Relaxed surfaces of ZnSe (F-43m)

Miller indices refer to the conventional cell with roughly a = 5.7 Å. A slab's termination, or an adsorbate's site, needn't be the most stable one. Unless it was free, the lattice is the bulk crystal's, which may come from another functional.

A (100) slab (6 Se and 6 Zn atoms), relaxed in r2SCAN:
12
Lattice="5.666 0 0 0 5.666 0 0 0 22.439" pbc="T T F"
Zn 0 0 8.157
Se 1.59 1.576 8.316
Se 4.076 4.09 8.316
Zn 2.833 0 9.799
Zn 0 2.833 9.768
Se 4.275 1.417 11.22
Se 1.391 4.25 11.22
Zn 2.833 2.833 12.64
Zn 0 0 12.671
Se 1.59 1.257 14.123
Se 4.076 4.409 14.123
Zn 0 2.833 14.282

A (100) slab with CO added as an adsorbate (1 C, 1 O, 12 Se and 12 Zn atoms), relaxed in r2SCAN with the first 14 atoms held:
26
Lattice="5.666 5.666 0 -5.666 5.666 0 0 0 22.439" pbc="T T F"
Zn 0 0 6.907
Zn 0 5.666 6.907
Se -1.59 4.09 7.066
Se 4.076 4.09 7.066
Se -4.076 7.242 7.066
Se 1.59 7.242 7.066
Zn 0 2.833 8.518
Zn -2.833 5.666 8.549
Zn 2.833 5.666 8.549
Zn 0 8.499 8.518
Se -1.391 1.417 9.97
Se 1.391 4.25 9.97
Se -1.391 7.083 9.97
Se 1.391 9.916 9.97
Zn 2.846 2.848 11.379
Zn 0.016 5.679 11.412
Zn 2.789 8.489 11.389
Zn -0.01 11.288 11.421
Se -1.585 4.408 12.856
Se 4.092 4.394 12.866
Se -4.077 6.925 12.855
Se 1.573 6.941 12.868
Zn 0.014 2.846 12.981
Zn -0.259 8.241 13.275
C -1.38 7.108 14.868
O -1.691 6.788 15.901

A (100) slab with CO added as an adsorbate (1 C, 1 O, 12 Se and 12 Zn atoms), relaxed in r2SCAN with the first 14 atoms held:
26
Lattice="5.666 5.666 0 -5.666 5.666 0 0 0 22.439" pbc="T T F"
Zn 0 0 6.907
Zn 0 5.666 6.907
Se -1.59 4.09 7.066
Se 4.076 4.09 7.066
Se -4.076 7.242 7.066
Se 1.59 7.242 7.066
Zn 0 2.833 8.518
Zn -2.833 5.666 8.549
Zn 2.833 5.666 8.549
Zn 0 8.499 8.518
Se -1.391 1.417 9.97
Se 1.391 4.25 9.97
Se -1.391 7.083 9.97
Se 1.391 9.916 9.97
Zn 0.002 5.67 11.42
Zn -2.829 8.501 11.388
Zn 2.825 8.493 11.386
Zn -0.003 11.326 11.42
Se -1.589 4.404 12.863
Se 4.08 4.406 12.872
Se -4.079 6.923 12.868
Se 1.588 6.924 12.873
Zn 0 2.831 13.011
Zn -0.008 8.488 13.06
O -1.199 7.209 15.695
C -1.839 6.367 16.089

A (100) slab (12 Se and 12 Zn atoms), relaxed in r2SCAN with the first 14 atoms held:
24
Lattice="5.666 5.666 0 -5.666 5.666 0 0 0 22.439" pbc="T T F"
Zn 0 0 6.907
Zn 0 5.666 6.907
Se -1.59 4.09 7.066
Se 4.076 4.09 7.066
Se -4.076 7.242 7.066
Se 1.59 7.242 7.066
Zn 0 2.833 8.518
Zn -2.833 5.666 8.549
Zn 2.833 5.666 8.549
Zn 0 8.499 8.518
Se -1.391 1.417 9.97
Se 1.391 4.25 9.97
Se -1.391 7.083 9.97
Se 1.391 9.916 9.97
Zn 2.833 2.834 11.387
Zn 0.001 5.666 11.42
Zn 5.665 5.665 11.42
Zn 2.832 8.498 11.387
Se -1.588 4.407 12.869
Se 4.079 4.406 12.869
Se -4.078 6.925 12.869
Se 1.588 6.925 12.869
Zn 0 2.833 13.018
Zn 0 8.499 13.015
